Relaxed crystal structures

ScRh6As4 (P-6m2), relaxed in r2SCAN:
{"group": "P-6m2", "cell": {"a": 7.211, "c": 3.718}, "sites": [["Sc", "1a", 0, 0, 0], ["Rh", "3j", 0.5335, 0.4665, 0], ["Rh", "3k", 0.1936, 0.8064, 0.5], ["As", "1c", "1/3", "2/3", 0], ["As", "3k", 0.813, 0.187, 0.5]]}

KPtAs (P-6m2), relaxed in r2SCAN:
{"group": "P-6m2", "cell": {"a": 4.149, "c": 5.239}, "sites": [["K", "1a", 0, 0, 0], ["Pt", "1d", "1/3", "2/3", 0.5], ["As", "1f", "2/3", "1/3", 0.5]]}

KZnAs (P-6m2), relaxed in r2SCAN:
{"group": "P-6m2", "cell": {"a": 4.2, "c": 5.182}, "sites": [["K", "1a", 0, 0, 0], ["Zn", "1d", "1/3", "2/3", 0.5], ["As", "1f", "2/3", "1/3", 0.5]]}

NaBeAs (P-6m2), relaxed in r2SCAN:
{"group": "P-6m2", "cell": {"a": 3.801, "c": 4.559}, "sites": [["Na", "1a", 0, 0, 0], ["Be", "1d", "1/3", "2/3", 0.5], ["As", "1f", "2/3", "1/3", 0.5]]}

K3Be4As4 (P-6m2), relaxed in r2SCAN:
{"group": "P-6m2", "cell": {"a": 7.584, "c": 5.403}, "sites": [["K", "3j", 0.5004, 0.4996, 0], ["Be", "1f", "2/3", "1/3", 0.5], ["Be", "3k", 0.1646, 0.8354, 0.5], ["As", "1d", "1/3", "2/3", 0.5], ["As", "3k", 0.8328, 0.1672, 0.5]]}

Na3Be3SiAs2 (P-6m2), relaxed in r2SCAN:
{"group": "P-6m2", "cell": {"a": 3.818, "c": 13.543}, "sites": [["Na", "1b", 0, 0, 0.5], ["Na", "2g", 0, 0, 0.1657], ["Be", "1e", "2/3", "1/3", 0], ["Si", "1c", "1/3", "2/3", 0], ["Be", "2h", "1/3", "2/3", 0.3317], ["As", "2i", "2/3", "1/3", 0.3324]]}

KNaSn4As4 (P-6m2), relaxed in r2SCAN:
{"group": "P-6m2", "cell": {"a": 4.051, "c": 19.283}, "sites": [["K", "1a", 0, 0, 0], ["As", "2h", "1/3", "2/3", 0.1251], ["Sn", "2i", "2/3", "1/3", 0.1942], ["Sn", "2g", 0, 0, 0.3228], ["As", "2h", "1/3", "2/3", 0.3926], ["Na", "1f", "2/3", "1/3", 0.5]]}

BaSrSn4As4 (P-6m2), no spin, relaxed in r2SCAN:
{"group": "P-6m2", "cell": {"a": 4.244, "c": 18.513}, "sites": [["Ba", "1a", 0, 0, 0], ["As", "2h", "1/3", "2/3", 0.1185], ["Sn", "2i", "2/3", "1/3", 0.1911], ["Sn", "2g", 0, 0, 0.3159], ["As", "2h", "1/3", "2/3", 0.3895], ["Sr", "1f", "2/3", "1/3", 0.5]]}

SrNiAs (P-6m2), relaxed in r2SCAN:
{"group": "P-6m2", "cell": {"a": 4.056, "c": 4.535}, "sites": [["Sr", "1a", 0, 0, 0], ["Ni", "1d", "1/3", "2/3", 0.5], ["As", "1f", "2/3", "1/3", 0.5]]}

CaPdAs (P-6m2), no spin, relaxed in r2SCAN:
{"group": "P-6m2", "cell": {"a": 4.248, "c": 4.073}, "sites": [["Ca", "1a", 0, 0, 0], ["Pd", "1d", "1/3", "2/3", 0.5], ["As", "1f", "2/3", "1/3", 0.5]]}

Ca2PdCuAs2 (P-6m2), relaxed in r2SCAN:
{"group": "P-6m2", "cell": {"a": 4.185, "c": 8.205}, "sites": [["Ca", "2g", 0, 0, 0.2512], ["Cu", "1c", "1/3", "2/3", 0], ["As", "1e", "2/3", "1/3", 0], ["Pd", "1f", "2/3", "1/3", 0.5], ["As", "1d", "1/3", "2/3", 0.5]]}

Ca2PdCuAs2 (P-6m2), no spin, relaxed in r2SCAN:
{"group": "P-6m2", "cell": {"a": 4.174, "c": 8.31}, "sites": [["Ca", "2g", 0, 0, 0.2504], ["Cu", "1c", "1/3", "2/3", 0], ["As", "1e", "2/3", "1/3", 0], ["Pd", "1d", "1/3", "2/3", 0.5], ["As", "1f", "2/3", "1/3", 0.5]]}

NaCa2Pd3As3 (P-6m2), relaxed in r2SCAN:
{"group": "P-6m2", "cell": {"a": 4.231, "c": 12.161}, "sites": [["Na", "1a", 0, 0, 0], ["Ca", "2g", 0, 0, 0.3316], ["Pd", "2h", "1/3", "2/3", 0.1641], ["As", "2i", "2/3", "1/3", 0.168], ["Pd", "1d", "1/3", "2/3", 0.5], ["As", "1f", "2/3", "1/3", 0.5]]}
